Relaxed structures from a DFT study of rock-salt MgO with 1 Be for Mg in 16 formula units; (111) film clamped to the lattice of NbN

They can include metastable forms, forms that only their symmetry keeps from distorting, and reference structures, such as a clean host or a free molecule. Many lattices were held, and may come from another functional. Learned potentials proposed many of the starting structures, and made any amorphous part.

A crystal, started in the rock salt structure (BeMg15O16), relaxed in PBEsol while clamped as a (111) film:
{"group": "Cm", "cell": {"a": 8.593, "b": 12.37, "c": 7.164, "beta": 123.38}, "sites": [["Be", "2a", 0.1531, 0, 0.6573], ["Mg", "2a", 0.2556, 0.5, 0.7534], ["Mg", "2a", 0.4961, 0, 0.238], ["Mg", "2a", 0.4985, 0.5, 0.2401], ["Mg", "4b", 0.0051, 0.2497, 0.2563], ["Mg", "4b", 0.1214, 0.378, 0.9991], ["Mg", "4b", 0.139, 0.1262, 0.0078], ["Mg", "4b", 0.2605, 0.2485, 0.7655], ["Mg", "4b", 0.3694, 0.3704, 0.4989], ["Mg", "4b", 0.3856, 0.1202, 0.5136], ["O", "2a", 0.0152, 0, 0.7467], ["O", "2a", 0.0201, 0.5, 0.7565], ["O", "2a", 0.2514, 0.5, 0.2533], ["O", "2a", 0.2564, 0, 0.2544], ["O", "4b", 0.0058, 0.2507, 0.7562], ["O", "4b", 0.1294, 0.1115, 0.5179], ["O", "4b", 0.1347, 0.372, 0.5105], ["O", "4b", 0.2578, 0.2482, 0.2628], ["O", "4b", 0.3864, 0.3762, 0.0084], ["O", "4b", 0.3864, 0.1324, 0.0175]]}

A crystal, started in the rock salt structure (BeMg15O16), relaxed in r2SCAN+rVV10 while clamped as a (111) film:
{"group": "Cm", "cell": {"a": 8.6, "b": 12.435, "c": 7.103, "beta": 122.97}, "sites": [["Be", "2a", 0.1465, 0, 0.6515], ["Mg", "2a", 0.2558, 0.5, 0.753], ["Mg", "2a", 0.4955, 0, 0.2365], ["Mg", "2a", 0.4979, 0.5, 0.2382], ["Mg", "4b", 0.0055, 0.2497, 0.2568], ["Mg", "4b", 0.1216, 0.3781, 0.9992], ["Mg", "4b", 0.14, 0.1264, 0.0085], ["Mg", "4b", 0.2615, 0.2489, 0.7668], ["Mg", "4b", 0.3686, 0.3698, 0.4985], ["Mg", "4b", 0.3863, 0.1199, 0.5144], ["O", "2a", 0.0138, 0, 0.7464], ["O", "2a", 0.0218, 0.5, 0.757], ["O", "2a", 0.2507, 0.5, 0.2528], ["O", "2a", 0.2571, 0, 0.2544], ["O", "4b", 0.0064, 0.2509, 0.7567], ["O", "4b", 0.1277, 0.1109, 0.5165], ["O", "4b", 0.1353, 0.3716, 0.5111], ["O", "4b", 0.258, 0.2479, 0.2634], ["O", "4b", 0.3869, 0.3763, 0.0087], ["O", "4b", 0.3875, 0.1332, 0.0187]]}

A crystal, started in the rock salt structure (BeMg15O16), relaxed in LDA while clamped as a (111) film:
{"group": "Cm", "cell": {"a": 8.519, "b": 12.308, "c": 7.053, "beta": 123.11}, "sites": [["Be", "2a", 0.1531, 0, 0.6578], ["Mg", "2a", 0.2557, 0.5, 0.7531], ["Mg", "2a", 0.4959, 0, 0.2376], ["Mg", "2a", 0.4984, 0.5, 0.2399], ["Mg", "4b", 0.0053, 0.2497, 0.2566], ["Mg", "4b", 0.1219, 0.3779, 0.9994], ["Mg", "4b", 0.139, 0.1262, 0.0079], ["Mg", "4b", 0.2606, 0.2486, 0.7655], ["Mg", "4b", 0.3695, 0.3704, 0.499], ["Mg", "4b", 0.3855, 0.1201, 0.5137], ["O", "2a", 0.0146, 0, 0.7471], ["O", "2a", 0.0204, 0.5, 0.7568], ["O", "2a", 0.2517, 0.5, 0.2537], ["O", "2a", 0.2563, 0, 0.2542], ["O", "4b", 0.0059, 0.2506, 0.756], ["O", "4b", 0.1292, 0.1114, 0.5176], ["O", "4b", 0.1345, 0.372, 0.5103], ["O", "4b", 0.2576, 0.2481, 0.2626], ["O", "4b", 0.3863, 0.3761, 0.0084], ["O", "4b", 0.3865, 0.1325, 0.0173]]}
